Relaxed surfaces of Ir6Si6Sr2KNa (P4mm)

Miller indices refer to the conventional cell with roughly a = 4.1 Å, c = 18.0 Å. A slab's termination, or an adsorbate's site, needn't be the most stable one. Unless it was free, the lattice is the bulk crystal's, which may come from another functional.

A (001) slab (6 Ir, 1 K, 1 Na, 6 Si and 2 Sr atoms), relaxed in r2SCAN+rVV10 with the first 6 atoms held:
16
Lattice="4.1145 0 0 0 4.1145 0 0 0 31.0868" pbc="T T F"
Sr 0 0 12.686
Si 2.057 2.057 14.06
Ir 2.057 0 15.277
Ir 0 2.057 15.277
Si 0 0 16.495
Sr 2.057 2.057 17.874
Na 2.057 2.057 7.754
Si 0 0 8.874
Ir 2.057 0 10.083
Ir 0 2.057 10.083
Si 2.057 2.057 11.294
Si 0 0 19.277
Ir 2.057 0 20.471
Ir 0 2.057 20.471
Si 2.057 2.057 21.672
K 0 0 23.381

A (113) slab (24 Ir, 4 K, 4 Na, 24 Si and 8 Sr atoms), relaxed in r2SCAN+rVV10 with the first 28 atoms held:
64
Lattice="5.8188 0 0 2.9094 19.9669 0 0 0 25.6621" pbc="T T F"
K 5.819 4.672 11.11
Si 5.819 11.294 11.093
Ir 1.455 1.479 11.175
Ir 4.364 1.479 11.175
Sr 2.909 18.481 11.352
Ir 4.364 15.509 11.525
Ir 7.273 15.509 11.525
Sr 2.909 12.543 11.7
Ir 1.455 9.571 11.873
Ir 4.364 9.571 11.873
Si 5.819 19.739 11.963
Na 2.909 6.859 12.173
Si 5.819 13.779 12.301
Si 5.819 7.839 12.649
Si 5.819 1.934 13.013
Si 2.909 15.969 13.365
K 2.909 3.4 13.726
Si 2.909 10.022 13.71
Ir 1.455 0.207 13.792
Ir 4.364 0.207 13.792
Sr 5.819 17.21 13.968
Ir 4.364 14.238 14.141
Ir 7.273 14.238 14.141
Sr 5.819 11.271 14.317
Ir 1.455 8.299 14.49
Ir 4.364 8.299 14.49
Si 2.909 18.467 14.579
Na 5.819 5.587 14.789
K 2.909 5.731 7.425
Si 5.819 4.189 7.75
Sr 5.819 19.903 8.175
Si 2.909 18.588 8.258
Si 2.909 12.654 8.544
Ir 1.505 2.729 8.653
Ir 4.314 2.729 8.653
Sr 5.819 13.987 8.711
Ir 4.367 16.975 9.055
Ir 7.271 16.975 9.055
Si 5.819 1.044 9.303
Na 5.819 8.356 9.293
Ir 4.359 11.044 9.343
Ir 7.278 11.044 9.343
Si 2.909 15.184 9.642
Si 2.909 9.301 9.97
Si 2.909 3.263 10.427
Si 5.819 17.313 10.818
Si 2.909 12.44 14.845
Si 2.909 6.572 15.292
Si 2.909 0.443 15.672
Si 5.819 14.565 16.028
Ir 4.373 18.682 16.323
Ir 7.265 18.682 16.323
Si 5.819 8.743 16.373
Ir 4.358 12.773 16.612
Ir 7.28 12.773 16.612
Sr 2.909 15.77 16.942
K 5.819 1.825 16.981
Ir 1.442 7.013 17.021
Ir 4.377 7.013 17.021
Si 5.819 17.079 17.14
Sr 2.909 9.804 17.399
Si 5.819 11.164 17.409
Si 5.819 5.484 17.92
Na 2.909 5.749 19.18

A (100) slab (18 Ir, 3 K, 3 Na, 18 Si and 6 Sr atoms), relaxed in r2SCAN+rVV10 with the first 16 atoms held:
48
Lattice="4.1145 0 0 0 17.9582 0 0 0 25.8462" pbc="T T F"
Si 0 1.211 11.894
Si 0 3.988 11.894
Ir 2.057 5.179 11.894
K 0 8.023 11.894
Si 0 11.544 11.894
Ir 2.057 12.762 11.894
Sr 0 15.36 11.894
Ir 2.057 17.951 11.894
Sr 2.057 2.59 13.952
Ir 0 5.179 13.952
Si 2.057 6.392 13.952
Na 2.057 10.454 13.952
Ir 0 12.762 13.952
Si 2.057 13.971 13.952
Si 2.057 16.734 13.952
Ir 0 17.951 13.952
K 0 7.174 6.922
Si 0 12.281 7.366
Sr 0 15.485 7.408
Si 0 1.076 7.614
Si 0 3.795 7.61
Ir 2.057 0.036 7.948
Ir 2.057 4.831 7.907
Ir 2.057 12.895 7.899
Na 2.057 10.562 9.592
Sr 2.057 2.507 9.758
Ir 0 5.094 9.82
Si 2.057 6.254 9.753
Ir 0 12.874 9.854
Si 2.057 14.057 9.897
Si 2.057 16.676 9.871
Ir 0 17.875 9.878
Si 0 3.883 15.94
Ir 2.057 0.075 15.964
Si 0 1.274 15.971
Ir 2.057 5.054 15.991
Ir 2.057 12.83 16.014
Si 0 11.673 16.094
Sr 0 15.446 16.072
K 0 7.883 16.404
Ir 0 5.025 17.941
Ir 0 13.113 17.925
Ir 0 17.906 17.892
Si 2.057 14.172 18.202
Si 2.057 16.867 18.219
Sr 2.057 2.418 18.45
Si 2.057 5.603 18.506
Na 2.057 11.323 18.959

A (101) slab (18 Ir, 3 K, 3 Na, 18 Si and 6 Sr atoms), relaxed in r2SCAN+rVV10 with the first 18 atoms held:
48
Lattice="4.1145 0 0 0 18.4235 0 0 0 28.4464" pbc="T T F"
Ir 2.057 11.521 12.063
Ir 0 3.67 12.374
Si 2.057 4.852 12.645
Sr 0 14.053 12.643
Ir 2.057 16.579 13.222
Si 0 17.766 13.494
Na 2.057 8.812 13.553
Si 0 2.05 14.114
Ir 0 11.062 14.068
Si 2.057 12.24 14.338
Ir 2.057 3.21 14.38
K 0 5.983 15.015
Si 2.057 14.933 14.955
Ir 0 16.12 15.227
Sr 2.057 0.228 15.807
Si 0 9.414 15.801
Ir 2.057 10.602 16.073
Ir 0 2.751 16.385
Si 0 12.289 7.495
Ir 2.057 12.708 8.185
Sr 0 15.351 8.256
Si 0 0.234 9.325
Na 2.057 10.101 9.285
Ir 2.057 17.572 9.413
Si 0 2.943 9.962
Ir 0 12.193 10.071
K 0 6.471 10.271
Si 2.057 13.3 10.42
Ir 2.057 3.896 10.493
Si 2.057 15.817 10.963
Ir 0 16.982 11.246
Sr 2.057 1.144 11.711
Si 0 10.429 11.693
Sr 0 13.133 16.734
Si 2.057 3.833 16.752
Ir 2.057 15.721 17.202
Si 0 16.887 17.486
Si 0 0.988 18.03
Na 2.057 8.205 18.006
Ir 0 10.348 17.966
Ir 2.057 2.082 18.382
Si 2.057 11.34 18.467
Ir 0 15.126 19.033
Si 2.057 14.041 19.113
K 0 4.643 19.483
Sr 2.057 17.341 20.178
Ir 0 1.574 20.264
Si 2.057 1.971 20.967

A (201) slab (36 Ir, 6 K, 6 Na, 36 Si and 12 Sr atoms), relaxed in r2SCAN+rVV10 with the first 34 atoms held:
96
Lattice="4.1145 0 0 0 36.1513 0 0 0 27.5465" pbc="T T F"
K 0 25.344 11.591
Na 2.057 9.684 11.868
Si 0 28.842 11.992
Ir 0 11.977 12.13
Ir 2.057 30.053 12.13
Si 2.057 13.178 12.268
Sr 0 32.633 12.426
Si 2.057 15.923 12.582
Ir 0 17.132 12.721
Ir 2.057 35.208 12.721
Si 0 0.267 12.86
Sr 2.057 19.713 13.017
Si 0 3.026 13.176
Ir 2.057 4.209 13.311
Ir 0 22.284 13.311
Si 2.057 23.489 13.449
K 0 7.034 13.635
Na 2.057 27.526 13.912
Si 0 10.532 14.036
Ir 2.057 11.743 14.174
Ir 0 29.818 14.174
Si 2.057 31.019 14.312
Sr 0 14.324 14.47
Si 2.057 33.765 14.626
Ir 2.057 16.898 14.765
Ir 0 34.974 14.765
Si 0 18.108 14.903
Sr 2.057 1.403 15.06
Si 0 20.867 15.22
Ir 0 3.975 15.355
Ir 2.057 22.05 15.355
Si 2.057 5.18 15.493
K 0 24.876 15.679
Na 2.057 9.216 15.955
Na 2.057 11.116 7.065
Si 0 30.227 7.556
Sr 0 33.368 7.948
Si 2.057 13.886 8.068
Ir 0 12.802 8.224
Ir 2.057 30.738 8.175
Si 2.057 16.563 8.361
Si 0 0.647 8.598
Sr 2.057 20.129 8.582
Ir 0 17.563 8.799
Ir 2.057 35.728 8.815
Si 0 3.371 8.908
K 0 6.956 8.855
Si 2.057 23.347 8.901
Ir 2.057 4.369 9.321
Ir 0 22.705 9.396
Na 2.057 28.223 9.492
Si 0 11.154 9.87
Ir 2.057 12.291 10.088
Ir 0 30.425 10.117
Sr 0 14.898 10.331
Si 2.057 31.591 10.312
Si 2.057 34.182 10.567
Ir 2.057 17.453 10.73
Ir 0 35.374 10.712
Sr 2.057 1.819 10.883
Si 0 18.645 10.862
Ir 0 4.375 11.25
Si 0 21.243 11.186
Si 2.057 5.544 11.333
Ir 2.057 22.417 11.287
Ir 0 11.589 16.203
Si 0 28.483 16.159
Ir 2.057 29.649 16.225
Si 2.057 12.77 16.312
Si 2.057 15.386 16.627
Sr 0 32.222 16.595
Ir 0 16.577 16.759
Ir 2.057 34.819 16.773
Si 0 36.01 16.918
Si 0 2.458 17.177
Sr 2.057 19.124 17.164
Ir 2.057 3.616 17.366
Ir 0 21.697 17.412
Si 2.057 22.819 17.625
Ir 2.057 11.286 18.1
K 0 6.413 18.237
Ir 0 29.661 18.169
Si 0 10.652 18.59
Na 2.057 27.55 18.555
Si 2.057 30.683 18.555
Ir 2.057 16.453 18.693
Ir 0 34.465 18.671
Sr 0 13.869 18.89
Si 2.057 33.394 18.876
Si 0 17.447 19.143
Ir 0 3.362 19.295
Ir 2.057 21.178 19.279
Sr 2.057 0.691 19.505
Si 0 20.117 19.458
Si 2.057 3.834 19.94
K 0 23.246 20.607

A (102) slab (18 Ir, 3 K, 3 Na, 18 Si and 6 Sr atoms), relaxed in r2SCAN+rVV10 with the first 28 atoms held:
48
Lattice="4.1145 0 0 0 19.7538 0 0 0 30.246" pbc="T T F"
Ir 2.057 9.888 12.028
Si 0 0.198 12.114
Ir 0 15.463 12.32
Ir 2.057 1.28 12.61
Na 2.057 6.933 12.937
Sr 0 12.25 13.11
Sr 2.057 17.824 13.402
K 0 3.866 13.794
Ir 0 9.031 13.898
Ir 2.057 14.606 14.19
Si 2.057 10.13 14.402
Ir 0 0.423 14.48
Si 0 15.713 14.697
Si 2.057 1.526 14.985
Si 0 7.066 15.261
Si 2.057 12.642 15.553
Ir 2.057 8.174 15.769
Si 0 18.238 15.854
Ir 0 13.749 16.06
Ir 2.057 19.32 16.35
Na 2.057 5.219 16.677
Sr 0 10.536 16.851
Sr 2.057 16.11 17.142
K 0 2.152 17.535
Ir 0 7.317 17.639
Ir 2.057 12.892 17.93
Si 2.057 8.416 18.142
Ir 0 18.463 18.22
Si 0 11.539 7.709
Ir 2.057 11.798 8.468
Na 2.057 8.972 9.029
Sr 0 14.372 9.109
Ir 0 10.946 10.219
Ir 2.057 16.415 10.679
Si 2.057 11.97 10.775
Si 0 17.499 10.86
Si 0 8.909 11.463
Si 2.057 14.353 11.817
Si 0 14.004 18.432
Si 2.057 19.442 18.792
Si 2.057 10.861 19.394
Si 0 16.39 19.476
Ir 0 11.945 19.575
Ir 2.057 17.4 20.037
Sr 2.057 13.962 21.139
K 0 19.704 21.584
Ir 0 16.531 21.782
Si 2.057 16.782 22.548

A (203) slab (36 Ir, 6 K, 6 Na, 36 Si and 12 Sr atoms), relaxed in r2SCAN+rVV10 with the first 44 atoms held:
96
Lattice="4.1145 0 0 0 37.9783 0 0 0 29.45" pbc="T T F"
Ir 2.057 10.732 12.067
Ir 0 29.721 12.067
Si 0 36.449 12.204
K 0 24.571 12.472
Si 2.057 30.864 12.46
Sr 2.057 18.764 12.652
Sr 0 13.189 12.911
Si 0 1.097 13.107
Na 2.057 7.881 13.263
Si 2.057 33.478 13.358
Ir 2.057 2.223 13.494
Ir 0 21.212 13.494
Si 0 27.9 13.617
Ir 2.057 15.639 13.754
Ir 0 34.629 13.754
Si 2.057 22.359 13.888
Ir 0 10.064 14.013
Ir 2.057 29.053 14.013
Si 0 16.791 14.15
K 0 4.913 14.418
Si 2.057 11.206 14.406
Sr 2.057 37.085 14.598
Sr 0 31.509 14.857
Si 0 19.418 15.052
Na 2.057 26.201 15.208
Si 2.057 13.82 15.304
Ir 0 1.555 15.439
Ir 2.057 20.544 15.439
Si 0 8.242 15.562
Ir 0 14.971 15.699
Ir 2.057 33.96 15.699
Si 2.057 2.702 15.833
Ir 2.057 9.395 15.958
Ir 0 28.384 15.958
Si 0 35.112 16.095
K 0 23.233 16.363
Si 2.057 29.527 16.351
Sr 2.057 17.427 16.543
Sr 0 11.852 16.803
Si 0 37.738 16.998
Na 2.057 6.544 17.154
Si 2.057 32.141 17.249
Ir 2.057 0.886 17.385
Ir 0 19.875 17.385
Si 0 12.017 7.61
Ir 2.057 12.353 8.34
Sr 0 14.976 8.69
Si 0 3.118 8.98
Na 2.057 9.646 9.118
Si 2.057 35.471 9.243
Si 0 29.897 9.503
Ir 2.057 3.372 9.738
Ir 0 35.864 9.963
Ir 2.057 17.054 10.095
K 0 6.158 10.158
Ir 0 11.617 10.157
Si 0 18.148 10.151
Ir 2.057 30.3 10.219
Sr 2.057 0.45 10.361
Si 2.057 12.68 10.626
Sr 0 32.872 10.601
Si 0 20.746 11.054
Na 2.057 27.68 11.167
Si 2.057 15.126 11.428
Ir 0 2.924 11.583
Si 0 9.684 11.579
Ir 2.057 21.677 11.652
Ir 0 16.259 11.839
Ir 2.057 35.343 11.834
Si 2.057 4.028 11.981
Si 0 26.595 17.471
Ir 2.057 14.357 17.616
Ir 0 33.242 17.619
Ir 0 8.882 17.811
Si 2.057 20.93 17.868
Ir 2.057 27.692 17.874
Si 0 15.489 18.027
Si 2.057 9.864 18.379
K 0 3.407 18.652
Si 0 17.953 18.831
Sr 2.057 35.701 18.847
Sr 0 30.108 19.096
Ir 0 0.328 19.23
Na 2.057 24.826 19.194
Si 2.057 12.465 19.297
Ir 2.057 19.007 19.3
Ir 0 13.559 19.361
Ir 2.057 32.702 19.491
Ir 0 27.112 19.732
Si 2.057 0.691 19.963
Si 0 33.088 20.213
Si 2.057 27.41 20.487
Sr 2.057 15.651 20.743
K 0 21.435 20.698
Ir 0 18.292 21.113
Si 2.057 18.601 21.855

A (201) slab (36 Ir, 6 K, 6 Na, 36 Si and 12 Sr atoms), relaxed in r2SCAN+rVV10 with the first 34 atoms held:
96
Lattice="4.1145 0 0 0 36.1513 0 0 0 27.6376" pbc="T T F"
Si 2.057 23.958 11.682
K 0 7.503 11.868
Na 2.057 27.994 12.144
Si 0 11 12.268
Ir 2.057 12.211 12.407
Ir 0 30.287 12.407
Si 2.057 31.487 12.545
Sr 0 14.792 12.703
Si 2.057 34.233 12.859
Ir 2.057 17.366 12.998
Ir 0 35.442 12.998
Si 0 18.576 13.136
Sr 2.057 1.871 13.293
Si 0 21.336 13.452
Ir 0 4.443 13.588
Ir 2.057 22.519 13.588
Si 2.057 5.648 13.726
K 0 25.344 13.912
Na 2.057 9.684 14.188
Si 0 28.842 14.312
Ir 0 11.977 14.451
Ir 2.057 30.053 14.451
Si 2.057 13.178 14.589
Sr 0 32.633 14.747
Si 2.057 15.923 14.903
Ir 0 17.132 15.042
Ir 2.057 35.208 15.042
Si 0 0.267 15.18
Sr 2.057 19.713 15.337
Si 0 3.026 15.496
Ir 2.057 4.209 15.632
Ir 0 22.284 15.632
Si 2.057 23.489 15.77
K 0 7.034 15.955
K 0 7.344 7.35
Na 2.057 29.409 7.368
Si 0 12.23 7.855
Sr 0 15.417 8.274
Si 2.057 32.199 8.341
Ir 2.057 12.795 8.449
Ir 0 31.116 8.499
Si 2.057 34.882 8.632
Sr 2.057 2.381 8.86
Si 0 18.956 8.891
Ir 2.057 17.885 9.09
Ir 0 35.881 9.068
Si 0 21.772 9.238
K 0 25.367 9.203
Si 2.057 5.789 9.407
Ir 0 4.793 9.589
Ir 2.057 22.769 9.656
Na 2.057 10.316 9.902
Si 0 29.466 10.145
Ir 0 12.557 10.393
Ir 2.057 30.605 10.364
Si 2.057 13.726 10.566
Sr 0 33.212 10.6
Si 2.057 16.337 10.839
Ir 0 17.531 10.986
Ir 2.057 35.769 11.003
Si 0 0.803 11.132
Sr 2.057 20.154 11.15
Si 0 3.415 11.446
Ir 2.057 4.601 11.563
Ir 0 22.746 11.565
Si 0 10.646 16.445
Na 2.057 27.621 16.391
Ir 2.057 11.805 16.505
Ir 0 29.925 16.488
Si 2.057 31.103 16.586
Sr 0 14.39 16.868
Si 2.057 33.707 16.91
Ir 2.057 16.98 17.049
Ir 0 34.899 17.032
Si 0 18.171 17.194
Sr 2.057 1.316 17.445
Si 0 20.766 17.452
Ir 2.057 21.922 17.643
Ir 0 3.842 17.686
Si 2.057 4.974 17.895
Ir 0 11.848 18.437
Ir 2.057 29.688 18.418
K 0 24.702 18.516
Si 2.057 12.863 18.836
Ir 0 16.628 18.947
Si 0 29.035 18.892
Ir 2.057 34.796 18.969
Na 2.057 9.83 19.094
Si 2.057 15.558 19.155
Sr 0 32.233 19.215
Si 0 35.81 19.395
Ir 2.057 3.407 19.586
Ir 0 21.662 19.572
Si 0 2.302 19.675
Sr 2.057 18.992 19.795
Si 2.057 22.132 20.217
